Relaxed point defects in Sr8Al7 (P213)

Each is one defect in a periodic cell, named by the atoms that it adds and removes. Nearby atoms may have rearranged, and its site needn't be the most stable one. Unless it was free, the lattice is the bulk crystal's, which may come from another functional.

One interstitial N atom (Al28NSr32, net moment 9 μB), relaxed in r2SCAN with the lattice free:
61
Lattice="12.7468 0.0112 -0.0112 0.0112 12.7468 -0.0112 -0.0112 -0.0112 12.7468" pbc="T T T"
Al 4.222 0.82 -0.004
Al 10.604 5.594 -0.001
Al 4.156 7.114 0.058
Sr 9.804 8.833 0.571
Sr 9.711 2.561 0.744
Al 6.294 8.609 0.708
Sr 0.862 0.768 0.81
Al 12.73 4.233 0.764
Sr 7.205 11.991 0.791
N 11.023 4.653 1.705
Al 11.964 6.359 2.125
Al 5.68 6.434 2.178
Al 4.083 8.663 2.3
Sr 5.771 2.897 2.384
Sr 0.636 9.591 2.431
Sr 2.457 5.776 2.937
Sr 8.932 5.614 3.018
Sr 3.943 12.075 3.241
Sr 10.356 12.147 3.45
Sr 11.985 3.34 3.797
Sr 7.008 9.237 3.946
Al 8.645 2.274 4.084
Al 7.11 0.026 4.178
Al 0.803 12.738 4.172
Sr 5.615 5.556 5.535
Al 12.744 10.598 5.527
Al 6.397 2.18 5.619
Sr 11.93 7.238 5.579
Sr 2.862 2.401 5.732
Sr 3.137 8.825 5.713
Al 8.551 0.739 6.332
Al 2.149 11.949 6.341
Al 2.234 5.639 6.446
Al 8.557 7.168 6.356
Sr 9.268 3.974 6.957
Sr 9.488 10.308 7.019
Sr 11.927 0.823 7.114
Al 0.058 4.169 7.06
Al 6.388 8.514 7.145
Sr 5.538 11.902 7.191
Al 7.191 6.362 8.506
Al 0.738 6.289 8.584
Al 2.287 4.047 8.658
Sr 0.594 9.836 8.745
Sr 5.699 3.105 8.797
Sr 3.984 6.959 9.257
Sr 10.298 7.001 9.502
Sr 2.449 0.633 9.603
Sr 8.772 0.626 9.867
Sr 12.147 3.421 10.272
Sr 7.016 9.501 10.269
Al 10.429 10.447 10.43
Al 12.021 12.659 10.484
Al 5.573 0.005 10.591
Al 6.362 2.175 11.937
Sr 7.139 5.548 11.866
Sr 0.818 7.183 11.91
Al 12.671 10.521 11.98
Sr 3.215 3.916 12.104
Sr 3.471 10.348 12.135
Al 10.551 12.045 12.659

One interstitial H atom (Al56HSr64, net moment 22 μB), relaxed in r2SCAN with the lattice free:
121
Lattice="12.751 0.0091 -12.7511 0.0091 12.7511 12.7511 12.751 -12.7511 0.0091" pbc="T T T"
Sr 22.374 -10.314 -12.03
Al 18.367 -6.306 -10.541
Al 16.807 -4.068 -10.454
Sr 21.559 -7.015 -9.632
Sr 10.347 -0.603 -9.294
Sr 19.714 -3.447 -8.777
Sr 12.103 3.259 -8.839
Al 21.42 -10.446 -8.67
Al 13.539 0.004 -8.537
Sr 18.321 -7.18 -7.192
Al 12.735 -2.151 -7.186
Al 19.174 -10.546 -7.124
Sr 15.874 -3.922 -7.034
Sr 15.647 2.392 -6.988
Al 21.272 -5.574 -6.389
Al 14.89 -0.8 -6.382
Al 8.572 0.741 -6.448
Al 15.002 -7.096 -6.3
Sr 22.024 -8.769 -5.78
Sr 9.48 -2.453 -5.749
Al 19.122 -4.22 -5.582
Sr 18.3 -0.822 -5.564
Sr 11.929 0.81 -5.575
Al 12.802 4.167 -5.645
Al 13.477 -6.446 -4.173
Al 19.928 -6.373 -4.231
Al 13.487 6.316 -4.181
Al 15.037 -8.681 -4.07
Al 15.033 4.07 -4.081
Sr 13.342 -2.908 -3.994
Sr 18.458 -9.629 -3.94
Sr 18.393 3.116 -3.948
Sr 16.729 -5.778 -3.477
Sr 10.301 -5.654 -3.269
Sr 10.303 7.032 -3.264
Sr 15.192 0.636 -3.127
Sr 21.598 0.671 -2.965
Sr 8.756 0.597 -2.92
Sr 12.068 -9.339 -2.485
Sr 7.003 -3.255 -2.455
Sr 19.784 -3.241 -2.459
Sr 12.142 3.466 -2.403
Al 10.434 -2.294 -2.316
Al 23.183 -2.298 -2.306
Al 11.998 -0.063 -2.218
Al 5.561 -0.012 -2.168
Al 18.352 0.007 -2.176
Sr 13.55 -5.586 -0.828
Al 12.679 -2.22 -0.758
Al 6.361 2.146 -0.824
Al 19.169 2.169 -0.829
Sr 7.194 5.545 -0.841
Sr 13.554 7.169 -0.815
Sr 15.98 -8.834 -0.671
Al 12.662 10.488 -0.731
Sr 3.435 -2.401 -0.609
Sr 16.222 -2.395 -0.597
Sr 15.994 3.93 -0.65
Al 10.57 -7.203 -0.055
Al 10.534 -0.748 -0.069
Al 23.287 -0.738 -0.071
Al 4.208 0.795 -0.018
Al 17.006 0.813 -0.027
Al 10.593 5.562 -0.008
Al 16.897 -5.64 0.069
Al 16.904 7.123 0.06
Sr 9.837 -3.988 0.583
Sr 9.617 2.436 0.646
Sr 9.84 8.761 0.588
Al 6.294 -4.165 0.738
Al 19.044 -4.158 0.734
Al 12.732 -8.55 0.762
Sr 7.168 -0.815 0.783
Sr 19.941 -0.811 0.789
Sr 0.81 0.812 0.805
Sr 13.581 0.826 0.821
Al 12.751 4.218 0.792
Al 11.926 -6.401 2.108
Al 11.944 6.368 2.145
Al 5.628 6.446 2.207
Al 16.808 -4.069 2.306
Sr 13.383 -3.117 2.439
Sr 5.766 2.899 2.375
Sr 18.53 2.902 2.386
Sr 13.397 9.616 2.443
Sr 15.134 -6.972 2.892
Sr 15.14 5.776 2.918
Sr 8.822 5.706 3.125
Sr 3.91 -0.658 3.23
Sr 16.674 -0.645 3.257
Sr 10.34 -0.596 3.468
Sr 12.085 3.239 3.911
Sr 6.96 9.268 3.97
Al 7.084 0.077 4.102
Al 8.669 2.307 4.067
Al 13.536 0.01 4.233
Al 19.872 0.06 4.154
Sr 11.913 -5.553 5.532
Sr 11.927 7.19 5.543
Al 12.729 -2.141 5.578
Al 6.434 2.203 5.627
Sr 5.573 5.549 5.555
Sr 3.105 8.815 5.721
Sr 15.645 2.399 5.778
Al 8.553 0.676 6.248
Al 14.88 -0.797 6.385
Al 2.208 5.618 6.425
Al 8.538 7.138 6.372
Sr 9.499 -2.463 7.029
Sr 9.327 3.892 7.037
Al 12.865 4.186 7.05
Al 6.389 8.484 7.178
Sr 5.541 11.909 7.192
Sr 11.851 0.888 7.262
Al 7.191 6.321 8.534
Sr 13.335 -2.906 8.774
H 10.299 2.44 8.815
Sr 3.976 6.96 9.268
Sr 15.202 0.654 9.614
Al 12.063 -0.126 10.56
Sr 7.181 5.558 11.932

One interstitial C atom (Al56CSr64, net moment 21 μB), relaxed in r2SCAN with the lattice free:
121
Lattice="-12.7427 -12.7427 0 0 12.7427 -12.7427 0.0304 -12.7731 -12.7731" pbc="T T T"
Sr -11.887 -11.941 -24.695
Al -7.053 -6.385 -23.354
Sr -2.381 -0.621 -22.045
Sr -5.727 -3.517 -21.559
Sr -0.638 3.231 -21.586
Al -11.92 -12.761 -21.293
Sr -7.174 -7.178 -19.97
Sr -0.801 -5.576 -19.975
Al -6.283 -10.544 -19.896
Al 0.02 -2.174 -19.942
Sr -9.816 -10.361 -19.741
Al -4.207 -5.589 -19.155
Al -4.135 0.725 -19.2
Al -10.568 -13.565 -19.138
Al -10.536 -7.106 -19.097
Sr -3.444 -8.783 -18.555
Sr -3.231 -2.466 -18.481
Al -12.662 -8.607 -18.395
Sr -7.166 -13.598 -18.317
Al -6.353 -4.221 -18.35
Sr -7.149 -0.838 -18.275
Sr -0.786 0.787 -18.333
Al -5.562 -6.382 -16.998
Al -11.965 -19.202 -16.921
Al -11.997 -6.457 -16.922
Al -10.413 -8.674 -16.848
Sr -12.121 -15.669 -16.738
Sr -6.993 -9.639 -16.697
Sr -8.763 -5.755 -16.271
Sr -2.421 -5.748 -16.016
Sr -2.44 7.013 -16.014
Sr -10.275 -12.104 -15.888
Sr -3.959 -12.178 -15.675
Sr -3.962 0.579 -15.663
Sr -0.564 -9.298 -15.16
Sr -5.698 -3.28 -15.196
Sr -0.578 3.457 -15.157
Al -2.27 -2.329 -15.05
Al -0.724 -0.08 -14.983
Al -7.153 -12.778 -14.912
Al -7.175 -0.019 -14.911
Sr -11.892 -18.31 -13.555
Al -6.36 -10.621 -13.557
Sr -5.527 -7.215 -13.592
Sr -11.919 -5.57 -13.556
Al -6.35 2.124 -13.56
Sr -5.51 5.511 -13.609
Al -0.022 -2.206 -13.483
Al -0.072 10.531 -13.484
Sr -9.225 -15.182 -13.392
Sr -9.462 -8.819 -13.421
Sr -9.273 -2.395 -13.344
Al -8.508 -18.431 -12.762
Al -2.198 -13.519 -12.836
Al -8.521 -11.973 -12.765
Al -2.121 -7.18 -12.759
Al -2.197 -0.745 -12.834
Al -8.518 0.793 -12.758
Al -2.123 5.56 -12.769
Al -8.565 -5.625 -12.708
Sr -2.893 8.755 -12.163
Al -6.357 -16.977 -12.065
Sr -3.103 -10.32 -12.125
Sr -2.848 -3.979 -12.131
Sr -3.104 2.44 -12.107
Al -12.707 -21.278 -11.966
Sr -11.904 -11.898 -11.97
Al -6.411 -4.177 -12.002
Sr -5.564 -13.593 -11.944
Al -12.723 -8.534 -11.944
Sr -5.562 -0.823 -11.947
Al -0.769 -6.388 -10.597
Al -7.116 -6.331 -10.554
Al -0.792 6.362 -10.601
Al -8.593 -16.891 -10.525
Al -8.665 -4.077 -10.454
Sr -6.987 -9.894 -10.356
Sr -6.956 2.894 -10.364
Sr -12.097 -3.116 -10.298
Sr -11.946 -15.818 -10.235
Sr -10.302 -19.758 -9.894
Sr -10.346 -6.967 -9.846
Sr -3.923 -7.044 -9.657
Sr -3.913 5.703 -9.638
Sr -8.884 -13.539 -9.452
Sr -8.821 -0.645 -9.492
Sr -2.421 -0.587 -9.31
Sr -5.775 -3.469 -8.772
Sr -0.615 3.205 -8.81
Al -4.068 -10.472 -8.705
Al -4.061 2.303 -8.676
Al -5.636 -12.72 -8.582
Al -5.635 0.073 -8.588
Al -11.95 -12.733 -8.52
C -10.972 -14.513 -8.147
Sr -9.667 -16.601 -7.173
Sr -7.172 -7.18 -7.2
Sr -0.843 -5.593 -7.215
Al -0.009 -2.143 -7.169
Al -6.285 -10.545 -7.122
Sr -9.809 -10.321 -6.964
Sr -9.626 -3.921 -7.022
Al -10.599 -13.535 -6.367
Al -4.208 -5.567 -6.396
Al -4.172 0.752 -6.437
Al -10.531 -7.107 -6.304
Sr -3.456 -8.78 -5.798
Sr -3.204 -2.434 -5.761
Al -12.682 -8.57 -5.625
Al -6.361 -4.224 -5.584
Sr -0.818 0.819 -5.558
Al -5.559 -6.392 -4.253
Al -10.442 -8.681 -4.074
Sr -12.155 -15.676 -3.955
Sr -7.012 -9.637 -3.936
Sr -8.755 -5.786 -3.483
Sr -10.308 -12.127 -3.172
Sr -5.702 -3.262 -2.463
Al -2.302 -2.299 -2.315
Al -0.751 -0.06 -2.204
Sr -9.48 -8.828 -0.674

One interstitial Be atom (Al56BeSr64, net moment 21.1 μB), relaxed in r2SCAN with the lattice free:
121
Lattice="12.7084 0.106 -12.7084 0.106 12.7084 12.7084 12.7084 -12.7084 0.106" pbc="T T T"
Sr 22.331 -10.162 -11.98
Al 18.345 -6.139 -10.417
Al 16.753 -3.938 -10.35
Sr 21.534 -6.884 -9.487
Sr 10.361 -0.501 -9.27
Sr 12.116 3.328 -8.796
Sr 19.694 -3.333 -8.681
Al 21.414 -10.289 -8.553
Al 13.539 0.082 -8.485
Sr 18.293 -7.07 -7.057
Al 12.733 -2.072 -7.136
Al 19.144 -10.406 -7.028
Sr 15.858 -3.84 -6.962
Sr 15.672 2.455 -6.914
Al 8.596 0.84 -6.433
Al 14.888 -0.724 -6.331
Al 14.955 -7.036 -6.214
Al 21.257 -5.463 -6.229
Sr 9.487 -2.383 -5.714
Sr 22.002 -8.648 -5.644
Al 12.836 4.219 -5.572
Al 19.097 -4.107 -5.469
Sr 18.312 -0.725 -5.505
Sr 11.931 0.884 -5.529
Al 13.446 -6.398 -4.097
Al 19.883 -6.246 -4.071
Al 13.537 6.38 -4.11
Al 15.044 -8.595 -3.972
Sr 13.316 -2.857 -3.958
Al 15.062 4.11 -3.993
Sr 18.445 -9.509 -3.808
Sr 16.678 -5.663 -3.343
Sr 10.269 -5.673 -3.22
Sr 10.316 7.079 -3.214
Sr 15.198 0.699 -3.085
Sr 8.755 0.662 -2.891
Sr 21.568 0.695 -2.872
Sr 12.121 -9.274 -2.351
Sr 6.99 -3.181 -2.423
Sr 12.153 3.521 -2.352
Sr 19.741 -3.127 -2.337
Al 10.396 -2.246 -2.303
Al 23.189 -2.229 -2.193
Al 11.975 -0.02 -2.194
Al 5.57 0.078 -2.146
Al 18.359 0.102 -2.126
Sr 13.485 -5.558 -0.784
Al 12.632 -2.189 -0.773
Al 6.352 2.236 -0.772
Al 19.178 2.245 -0.757
Sr 13.565 7.231 -0.774
Sr 7.105 5.711 -0.702
Al 12.723 10.568 -0.74
Sr 3.44 -2.374 -0.583
Sr 15.996 3.99 -0.588
Sr 15.942 -8.739 -0.523
Sr 16.137 -2.261 -0.469
Al 10.571 -7.158 0.039
Al 10.513 -0.722 -0.033
Al 23.314 -0.63 0.004
Al 4.213 0.837 0.014
Al 17.002 0.92 -0.003
Al 10.58 5.641 0.05
Al 16.926 7.179 0.156
Al 16.714 -5.45 0.363
Sr 9.726 -3.977 0.567
Sr 9.852 8.846 0.632
Sr 9.616 2.499 0.666
Al 6.246 -4.111 0.766
Sr 7.177 -0.75 0.818
Sr 20.001 -0.67 0.844
Sr 0.832 0.802 0.799
Sr 13.576 0.836 0.841
Al 12.738 4.267 0.832
Al 12.713 -8.527 0.858
Al 18.854 -3.899 0.952
Al 11.896 -6.404 2.215
Al 11.978 6.427 2.189
Sr 13.097 -3.206 2.328
Sr 5.77 2.964 2.433
Sr 18.65 3.089 2.425
Al 5.557 6.67 2.397
Sr 13.471 9.666 2.456
Al 16.602 -3.787 2.615
Sr 15.19 5.83 2.963
Sr 15.076 -6.871 3.081
Sr 16.889 -0.281 3.196
Sr 8.846 5.783 3.169
Sr 3.947 -0.655 3.253
Sr 10.38 -0.568 3.495
Sr 12.156 3.222 3.937
Sr 6.978 9.387 4.035
Al 13.671 -0.093 4.129
Al 8.702 2.335 4.067
Be 14.988 -2.173 4.229
Al 7.143 0.093 4.156
Al 19.99 0.183 4.213
Al 12.909 -2.272 5.546
Sr 11.979 -5.561 5.641
Sr 5.664 5.523 5.626
Sr 12.013 7.211 5.57
Al 6.505 2.21 5.665
Sr 15.722 2.435 5.834
Sr 3.313 8.634 6.014
Al 15.088 -0.856 6.308
Al 8.666 0.729 6.288
Al 8.634 7.165 6.398
Al 2.296 5.534 6.479
Sr 9.38 3.955 6.99
Sr 9.594 -2.465 7.061
Sr 12.098 0.718 7.119
Al 12.929 4.149 7.131
Sr 5.668 11.947 7.132
Al 6.511 8.522 7.215
Al 7.265 6.346 8.54
Sr 13.383 -2.907 8.837
Sr 5.78 3.087 8.842
Sr 4.083 6.874 9.385
Sr 15.28 0.66 9.623
Al 12.086 -0.114 10.551
Sr 7.281 5.534 11.936

One interstitial B atom (Al56BSr64, net moment 20.5 μB), relaxed in r2SCAN with the lattice free:
121
Lattice="-12.7936 -12.7936 -0.0506 0 12.743 -12.743 12.743 -12.743 0" pbc="T T T"
Al 4.123 -5.643 -12.751
Al 4.236 0.793 -12.741
Al 4.17 7.106 -12.689
Sr -2.905 -3.988 -12.163
Sr -2.921 8.744 -12.175
Al -6.453 -4.232 -12.055
Sr -3.126 2.427 -12.102
Sr 9.638 2.432 -12.094
Sr 0.784 -11.961 -11.965
Al -0.042 -8.553 -11.997
Al 6.282 -4.195 -12.036
Sr -5.571 -0.858 -11.986
Al 0.008 4.234 -11.954
Sr 7.179 -0.83 -11.95
Sr 0.847 0.846 -11.902
Al -7.164 -6.368 -10.582
Al -0.841 -6.395 -10.646
Al 5.579 -6.357 -10.603
Al -0.826 6.38 -10.611
Al -8.709 -4.118 -10.504
Al 4.038 -4.112 -10.484
Sr -6.997 2.858 -10.397
Sr 5.782 2.893 -10.362
Sr 0.647 -3.128 -10.32
Sr 0.656 9.636 -10.315
Sr 2.353 -6.999 -9.889
Sr 2.387 5.78 -9.855
Sr -3.974 -7.074 -9.682
Sr 8.765 -7.038 -9.626
Sr -8.848 -0.693 -9.532
Sr 3.919 -0.674 -9.494
Sr -2.451 -13.408 -9.295
Sr -2.399 -0.607 -9.292
Sr -0.691 -9.528 -8.854
Sr -5.816 -3.515 -8.814
Sr 6.922 -3.5 -8.799
Sr -0.672 3.254 -8.83
Al -4.116 -10.5 -8.715
Al -4.11 2.263 -8.711
Al 0.753 -12.787 -8.557
Al -5.641 -0.003 -8.626
Al 7.107 0.058 -8.579
Al 0.795 0.006 -8.514
Al -0.04 -14.95 -7.212
Al -6.366 -10.578 -7.17
Al 6.388 -10.599 -7.171
Sr -7.226 -7.228 -7.232
Sr 5.527 -7.218 -7.222
Sr -0.859 -5.571 -7.242
Sr 11.906 -5.544 -7.227
Al -0.017 -2.164 -7.193
Sr -9.676 -3.975 -7.078
Sr 2.86 -10.392 -7.003
Sr 3.123 -3.98 -7.043
Sr 2.894 2.385 -6.967
Al -4.23 -12.051 -6.46
Al 8.47 -5.618 -6.487
Al -4.193 0.712 -6.467
Al 2.104 -13.585 -6.399
Al -10.576 -7.166 -6.372
Al 2.146 -7.166 -6.361
Al -4.262 -5.607 -6.424
Al 2.138 -0.828 -6.367
Sr -3.513 -8.81 -5.822
Sr 9.245 -8.795 -5.828
Sr -3.287 -2.474 -5.759
Sr -3.3 -15.262 -5.672
Sr 5.507 -13.604 -5.576
Sr -0.857 -11.982 -5.577
Al -0.002 -8.622 -5.647
Al -6.418 -4.264 -5.611
Al 6.262 -4.275 -5.622
Sr -0.828 0.798 -5.57
Al 0.06 4.169 -5.642
Sr 5.523 -0.839 -5.548
B 8.158 -4.587 -4.591
Al 7.127 -6.483 -4.279
Al -5.605 -6.42 -4.268
Al 0.694 -19.198 -4.236
Al 0.713 -6.463 -4.199
Al -10.498 -8.711 -4.122
Al 2.265 -8.707 -4.116
Sr 0.586 -15.65 -3.993
Sr -7.072 -9.678 -3.98
Sr 5.707 -9.622 -3.984
Sr 0.574 -2.922 -4.003
Sr -8.808 -5.818 -3.519
Sr 3.95 -5.823 -3.504
Sr -2.517 -18.411 -3.306
Sr -2.472 -5.755 -3.293
Sr 2.429 -12.098 -3.132
Sr 2.434 0.654 -3.111
Sr -3.987 -12.159 -2.911
Sr 8.746 -12.171 -2.927
Sr -0.663 -22.034 -2.457
Sr -5.666 -16.045 -2.523
Sr 6.99 -16.032 -2.478
Sr -0.606 -9.288 -2.405
Al -2.271 -15.016 -2.277
Al -2.311 -2.312 -2.317
Al -7.206 -12.785 -2.211
Al -0.736 -12.773 -2.187
Al 5.556 -12.762 -2.168
Al -0.762 -0.054 -2.214
Sr 0.763 -18.316 -0.863
Sr -5.57 -7.237 -0.865
Al -6.393 -10.641 -0.847
Al 6.382 -10.607 -0.832
Sr 7.201 -7.222 -0.843
Sr 0.799 -5.566 -0.835
Al -0.053 -2.21 -0.769
Sr 3.217 -21.592 -0.697
Sr -9.289 -15.196 -0.67
Al -0.029 -14.926 -0.742
Sr 3.255 -8.826 -0.678
Sr 3.457 -15.144 -0.612
Al 10.535 -13.507 -0.059
Al -2.205 -19.951 -0.046
Al -2.181 -13.481 -0.035
Al -8.551 -11.992 -0.048
Al -2.162 -7.189 -0.023
